Relaxed surfaces of BGa2As3 (Cc)

Miller indices refer to the conventional cell with roughly a = 6.6 Å, b = 11.4 Å, c = 6.6 Å, beta = 109.5°. A slab's termination, or an adsorbate's site, needn't be the most stable one. Unless it was free, the lattice is the bulk crystal's, which may come from another functional.

A (010) slab (12 As, 4 B and 8 Ga atoms), relaxed in r2SCAN:
24
Lattice="6.5111 0 0 2.1013 6.2137 0 0 0 23.8426" pbc="T T F"
As 7.356 5.619 6.832
As 3.369 2.124 6.899
Ga 1.283 3.285 7.526
B 3.507 0.184 7.553
As 4.325 5.482 8.802
Ga 8.531 6.172 8.94
Ga 4.223 3.066 9.025
As 6.51 2.338 9.358
As 7.499 5.172 10.944
Ga 5.285 6.18 10.959
As 3.018 2.429 11.107
B 7.459 3.072 11.095
As 6.274 2.429 12.736
B 4.203 3.072 12.748
As 4.243 5.172 12.899
Ga 8.541 6.18 12.884
As 3.254 2.338 14.485
Ga 7.479 3.066 14.818
Ga 5.276 6.172 14.902
As 7.581 5.482 15.04
B 0.251 0.184 16.289
Ga 4.539 3.285 16.317
As 6.624 2.124 16.944
As 4.101 5.619 17.011

A (101) slab (36 As, 12 B and 24 Ga atoms), relaxed in r2SCAN with the first 24 atoms held:
72
Lattice="10.62 0 0 0 11.4489 0 0 0 23.855" pbc="T T F"
As 9.254 0.773 10.78
As 3.944 4.951 10.78
B 5.298 6.579 10.943
B 10.608 10.594 10.943
Ga 0 2.805 10.973
Ga 5.31 2.919 10.973
Ga 0.003 6.728 10.971
As 4.121 8.315 10.985
As 9.431 8.858 10.985
Ga 5.313 10.445 10.971
As 3.887 0.947 11.171
As 9.197 4.778 11.171
As 6.584 6.498 12.684
As 1.274 10.676 12.684
B 2.628 0.854 12.848
B 7.938 4.87 12.848
Ga 7.954 1.004 12.876
As 1.451 2.591 12.89
As 6.761 3.134 12.89
Ga 2.644 4.721 12.876
Ga 7.95 8.53 12.878
Ga 2.64 8.643 12.878
As 1.217 6.671 13.075
As 6.527 10.502 13.075
As 3.944 0.695 6.915
As 9.254 5.029 6.915
As 9.351 8.204 6.911
As 4.041 8.97 6.911
As 8.937 0.937 7.112
As 3.627 4.787 7.112
Ga 4.967 2.781 7.533
Ga 10.277 2.943 7.533
Ga 4.911 6.806 7.538
Ga 10.221 10.367 7.538
B 10.36 6.574 7.64
B 5.05 10.6 7.64
As 1.341 6.524 8.899
As 6.65 10.649 8.899
B 7.969 0.861 9.008
Ga 2.713 0.992 9.043
Ga 8.023 4.733 9.043
B 2.659 4.863 9.008
Ga 2.713 8.563 8.986
Ga 8.023 8.611 8.986
As 6.818 2.621 9.053
As 1.508 3.103 9.053
As 6.565 6.662 9.274
As 1.255 10.511 9.274
As 3.936 0.768 14.541
As 9.246 4.956 14.541
B 10.55 6.602 14.721
B 5.24 10.571 14.721
As 9.43 8.361 14.818
As 4.12 8.812 14.818
Ga 5.315 2.793 14.867
Ga 0.005 2.931 14.867
Ga 5.359 6.704 14.872
Ga 0.049 10.469 14.872
As 9.178 0.96 15.004
As 3.868 4.764 15.004
B 7.523 0.963 16.144
B 2.213 4.762 16.144
Ga 2.254 8.55 16.325
Ga 7.564 8.623 16.325
Ga 2.337 0.991 16.369
Ga 7.647 4.734 16.369
As 1.042 6.409 16.539
As 6.352 10.764 16.539
As 6.634 2.577 16.965
As 1.324 3.148 16.965
As 6.414 6.667 17.128
As 1.104 10.506 17.128

A (33-1) slab (36 As, 12 B and 24 Ga atoms), relaxed in r2SCAN with the first 24 atoms held:
72
Lattice="6.5974 0 0 0.15 18.5058 0 0 0 23.8217" pbc="T T F"
As 3.436 1.018 10.834
As 5.694 16.17 10.764
B 3.489 3.182 10.936
Ga 5.697 0.066 10.963
As 1.576 4.1 11.014
B 1.488 6.265 11.035
As 6.09 6.914 11.034
Ga 5.87 9.318 11.02
Ga 3.692 12.402 11.013
Ga 1.431 15.487 10.963
As 3.526 9.981 11.153
As 1.365 13.066 11.161
As 4.507 3.806 12.661
As 2.399 7.16 12.731
B 2.452 9.323 12.833
Ga 2.505 0.038 12.91
Ga 0.245 3.123 12.86
Ga 4.66 6.207 12.86
As 0.539 10.242 12.911
B 0.451 12.406 12.932
As 5.053 13.055 12.931
Ga 4.833 15.459 12.917
As 0.178 0.702 13.058
As 2.489 16.123 13.05
As 1.034 3.925 6.711
As 5.446 7.382 6.958
As 1.732 12.998 7.006
As 5.622 15.959 7.136
As 3.249 0.58 7.15
As 3.726 10.322 7.17
Ga 3.097 2.959 7.498
Ga 0.905 6.197 7.496
Ga 1.304 15.286 7.619
Ga 5.646 18.309 7.601
B 5.4 9.291 7.713
B 3.479 12.296 7.772
As 0.173 10.107 8.901
Ga 0.349 3.22 9.009
Ga 0.341 12.498 8.999
As 4.66 13.405 8.968
B 4.688 15.544 9.019
B 2.533 0.103 9.106
As 0.537 0.778 9.093
Ga 4.731 6.27 9.076
Ga 2.467 9.334 9.052
As 2.782 16.458 9.132
As 4.573 3.834 9.217
As 2.4 6.93 9.268
As 3.504 9.974 14.572
As 1.385 13.33 14.61
B 5.844 0.019 14.817
As 3.848 0.64 14.85
Ga 3.666 3.028 14.842
B 1.414 15.485 14.758
As 6.09 16.391 14.814
As 1.361 3.79 14.937
Ga 1.506 6.2 14.867
As 5.784 6.908 14.939
Ga 5.858 9.355 14.872
Ga 3.658 12.404 14.854
B 6.541 2.986 16.082
B 4.58 5.914 16.191
Ga 4.492 15.265 16.302
Ga 2.226 18.317 16.253
Ga 2.325 8.889 16.373
Ga 0.122 12.171 16.36
As 6.574 0.974 16.597
As 2.198 15.944 16.686
As 4.881 3.962 16.768
As 2.811 6.594 16.963
As 0.238 9.885 17.105
As 4.586 12.999 17.08

A (021) slab (18 As, 6 B and 12 Ga atoms), relaxed in r2SCAN with the first 14 atoms held:
36
Lattice="6.5594 0 0 1.1938 8.4151 0 0 0 26.2447" pbc="T T F"
Ga 6.556 5.876 10.883
As 2.313 0.498 11.166
B 4.312 1.026 11.53
As 1.27 4.047 11.876
B 3.269 4.449 12.375
As 6.488 7.784 12.361
As 4.276 2.668 12.943
Ga 2.233 8.059 13.064
Ga 6.552 3.208 13.759
As 3.233 5.98 13.907
Ga 5.509 6.834 14.385
As 0.972 1.26 14.857
Ga 3.276 1.982 15.079
As 6.786 5.019 15.362
As 5.49 4.984 7.118
As 4.824 7.37 7.57
As 1.776 3.164 7.883
B 0.703 4.896 8.008
Ga 4.07 3.561 8.693
B 6.341 8.043 8.664
As 1.223 6.652 8.866
Ga 3.503 7.081 9.61
As 5.242 1.475 9.66
Ga 1.042 2.323 10.066
As 4.275 5.049 10.652
B 2.245 5.546 15.691
As 4.555 0.187 16.118
B 6.571 0.593 16.573
As 3.256 3.896 16.551
As 2.159 7.184 17.119
Ga 5.532 4.171 17.407
Ga 4.507 7.422 17.792
As 6.4 1.89 18.249
Ga 1.643 3.456 18.303
Ga 0.983 5.783 18.783
As 5.242 5.83 19.387
